Relaxed crystal structures

CsLaZnTe3 (Cmcm), relaxed in HSEsol:
{"group": "Cmcm", "cell": {"a": 4.517, "b": 16.772, "c": 12.073}, "sites": [["Cs", "4c", 0, 0.255, 0.25], ["La", "4a", 0, 0, 0], ["Zn", "4c", 0, 0.5364, 0.25], ["Te", "4c", 0, 0.9398, 0.25], ["Te", "8f", 0, 0.3759, 0.5694]]}
